Relaxed structures from a DFT study of the reaction CH3* + H* → CH4(g) (recombinative desorption) at an adatom and the nearest rest atom (N-CH3 and Ga-H) on otherwise H-covered GaN(0001)-2×2 with N adatoms

They can include metastable forms and reference structures, such as a clean host or a free molecule. Learned potentials proposed many of the starting structures, and made any amorphous part.

A slab (B3CF9Ga48H17N51), relaxed in r2SCAN+rVV10 with the first 45 atoms held:
129
Lattice="11.0051 0 0 -5.5026 9.5307 0 0 0 27.5" pbc="T T F"
F 3.091 1.156 6
F 8.459 2.099 6
F -0.544 3.099 6
F -2.412 4.332 6
F 2.956 5.276 6
F 4.958 6.276 6
F 3.091 7.509 6
F -2.546 8.453 6
F -0.544 9.453 6
B 3.668 0 6.457
B -1.834 3.177 6.457
B 3.668 6.354 6.457
H 9.171 0 6.987
H 0.917 1.588 6.987
H 6.42 1.588 6.987
H 3.668 3.177 6.987
H 0.917 4.765 6.987
H 6.42 4.765 6.987
H -1.834 6.354 6.987
H -4.585 7.942 6.987
H 0.917 7.942 6.987
N 3.668 0 7.997
N 9.171 0 7.997
N 0.917 1.588 7.997
N 6.42 1.588 7.997
N -1.834 3.177 7.997
N 3.668 3.177 7.997
N 0.917 4.765 7.997
N 6.42 4.765 7.997
N -1.834 6.354 7.997
N 3.668 6.354 7.997
N -4.585 7.942 7.997
N 0.917 7.942 7.997
Ga 1.834 0 8.635
Ga 7.337 0 8.635
Ga -0.917 1.588 8.635
Ga 4.586 1.588 8.635
Ga 1.834 3.177 8.635
Ga 7.337 3.177 8.635
Ga -0.917 4.765 8.635
Ga 4.585 4.765 8.635
Ga -3.668 6.354 8.635
Ga 1.834 6.354 8.635
Ga -0.917 7.942 8.635
Ga 4.585 7.942 8.635
N 7.341 0.008 10.572
N 4.588 1.594 10.572
N 10.081 1.583 10.58
N 1.839 3.185 10.571
N 7.335 3.168 10.58
N -0.915 4.771 10.572
N 4.579 4.759 10.58
N 1.832 6.345 10.58
N -3.664 6.362 10.572
N -0.924 7.936 10.58
N 4.589 7.948 10.572
N -3.67 9.522 10.58
Ga 3.674 0.011 11.225
Ga 0.916 1.587 11.197
Ga 6.406 1.589 11.241
Ga -1.828 3.188 11.225
Ga 3.676 3.165 11.24
Ga 0.903 4.766 11.24
Ga 6.419 4.764 11.197
Ga -1.827 6.343 11.241
Ga 3.675 6.365 11.223
Ga 0.916 7.941 11.197
Ga 6.406 7.943 11.241
Ga 3.676 9.52 11.241
N 0.918 1.59 13.109
N 6.42 4.767 13.109
N 0.918 7.944 13.109
N 3.681 0.023 13.184
N 6.395 1.588 13.193
N -1.821 3.2 13.184
N 3.68 3.155 13.191
N 0.892 4.765 13.191
N -1.823 6.332 13.193
N 3.682 6.377 13.182
N 6.395 7.942 13.193
N 3.68 9.509 13.193
Ga 1.826 0.018 13.777
Ga -0.898 1.591 13.777
Ga 1.825 3.161 13.78
Ga 7.329 3.195 13.777
Ga 4.603 4.768 13.774
Ga 7.327 6.337 13.782
Ga 1.827 6.371 13.774
Ga -0.898 7.944 13.777
Ga 1.825 9.514 13.782
Ga 4.585 1.588 13.931
Ga -0.918 4.764 13.933
Ga 4.585 7.941 13.933
N 1.814 0.04 15.679
N -0.872 1.591 15.679
N 1.814 3.142 15.68
N 7.315 3.216 15.679
N 4.627 4.767 15.675
N 7.314 6.316 15.684
N 1.815 6.391 15.675
N -0.872 7.943 15.679
N 1.813 9.492 15.683
N 4.586 1.589 16.118
N -0.917 4.766 16.116
N 4.586 7.944 16.117
Ga 9.089 0.146 16.449
Ga 0.919 1.591 16.416
Ga 6.586 1.59 16.449
Ga 9.088 3.035 16.449
Ga 3.585 3.324 16.449
Ga 1.086 4.767 16.449
Ga 6.415 4.765 16.416
Ga 3.585 6.209 16.449
Ga -1.917 6.499 16.448
Ga -4.419 7.945 16.448
Ga 0.919 7.939 16.416
Ga -1.916 9.388 16.449
N 8.256 1.591 17.663
N 2.752 4.768 17.693
N -2.75 7.945 17.663
H 0.922 1.597 17.993
H 6.403 4.762 17.993
H 0.922 7.926 17.993
H 8.256 1.592 18.679
H -2.749 7.946 18.679
C 2.752 4.77 19.157
H 2.245 3.885 19.556
H 3.772 4.773 19.556
H 2.238 5.651 19.555

A slab (B3F9Ga48H13N51), relaxed in r2SCAN+rVV10 with the first 45 atoms held:
124
Lattice="11.0051 0 0 -5.5026 9.5307 0 0 0 27.5" pbc="T T F"
F 3.091 1.156 6
F 8.459 2.099 6
F -0.544 3.099 6
F -2.412 4.332 6
F 2.956 5.276 6
F 4.958 6.276 6
F 3.091 7.509 6
F -2.546 8.453 6
F -0.544 9.453 6
B 3.668 0 6.457
B -1.834 3.177 6.457
B 3.668 6.354 6.457
H 9.171 0 6.987
H 0.917 1.588 6.987
H 6.42 1.588 6.987
H 3.668 3.177 6.987
H 0.917 4.765 6.987
H 6.42 4.765 6.987
H -1.834 6.354 6.987
H -4.585 7.942 6.987
H 0.917 7.942 6.987
N 3.668 0 7.997
N 9.171 0 7.997
N 0.917 1.588 7.997
N 6.42 1.588 7.997
N -1.834 3.177 7.997
N 3.668 3.177 7.997
N 0.917 4.765 7.997
N 6.42 4.765 7.997
N -1.834 6.354 7.997
N 3.668 6.354 7.997
N -4.585 7.942 7.997
N 0.917 7.942 7.997
Ga 1.834 0 8.635
Ga 7.337 0 8.635
Ga -0.917 1.588 8.635
Ga 4.586 1.588 8.635
Ga 1.834 3.177 8.635
Ga 7.337 3.177 8.635
Ga -0.917 4.765 8.635
Ga 4.585 4.765 8.635
Ga -3.668 6.354 8.635
Ga 1.834 6.354 8.635
Ga -0.917 7.942 8.635
Ga 4.585 7.942 8.635
N 7.34 0.009 10.57
N 4.59 1.595 10.569
N 10.082 1.582 10.587
N 1.838 3.184 10.577
N 7.334 3.168 10.579
N -0.914 4.773 10.569
N 4.58 4.761 10.577
N 1.834 6.347 10.577
N -3.662 6.361 10.57
N -0.923 7.935 10.579
N 4.587 7.945 10.57
N -3.671 9.521 10.587
Ga 3.682 0.012 11.22
Ga 0.916 1.587 11.204
Ga 6.405 1.59 11.246
Ga -1.831 3.194 11.22
Ga 3.684 3.168 11.238
Ga 0.902 4.774 11.238
Ga 6.418 4.764 11.197
Ga -1.826 6.342 11.246
Ga 3.673 6.363 11.232
Ga 0.917 7.941 11.197
Ga 6.401 7.936 11.237
Ga 3.672 9.512 11.237
N 0.916 1.587 13.138
N 6.423 4.768 13.104
N 0.917 7.947 13.104
N 3.693 0.026 13.18
N 6.39 1.591 13.194
N -1.824 3.211 13.18
N 3.693 3.161 13.185
N 0.891 4.778 13.185
N -1.817 6.329 13.195
N 3.681 6.375 13.185
N 6.386 7.928 13.19
N 3.672 9.495 13.19
Ga 10.059 1.588 13.727
Ga 1.849 3.203 13.742
Ga -3.655 9.505 13.727
Ga 7.323 3.198 13.779
Ga 4.612 4.775 13.798
Ga 7.332 6.328 13.785
Ga 1.829 6.381 13.798
Ga -0.892 7.941 13.779
Ga 1.814 9.514 13.785
Ga 4.583 1.599 13.962
Ga -0.906 4.768 13.963
Ga 4.576 7.926 13.966
N 10.091 1.582 15.673
N 1.82 3.152 15.661
N 7.324 3.213 15.676
N 4.663 4.77 15.681
N 7.328 6.317 15.681
N 1.8 6.423 15.681
N -0.879 7.95 15.676
N -3.675 9.53 15.673
N 1.807 9.505 15.681
Ga 0.916 1.586 15.929
N 4.577 1.599 16.121
N -0.903 4.763 16.12
N 4.584 7.939 16.125
Ga 6.58 1.597 16.446
Ga 6.428 4.766 16.426
Ga -1.907 6.497 16.446
Ga 0.913 7.95 16.426
Ga 9.068 0.115 16.468
Ga 9.079 3.059 16.467
Ga 3.548 6.145 16.545
Ga -4.435 7.911 16.468
Ga -1.89 9.392 16.467
Ga 3.578 3.386 16.556
Ga 1.143 4.792 16.556
N 8.271 1.592 17.663
N 2.742 4.75 17.701
N -2.757 7.959 17.663
H 6.49 4.762 17.996
H 0.88 8.001 17.996
H 8.253 1.594 18.68
H -2.745 7.943 18.679
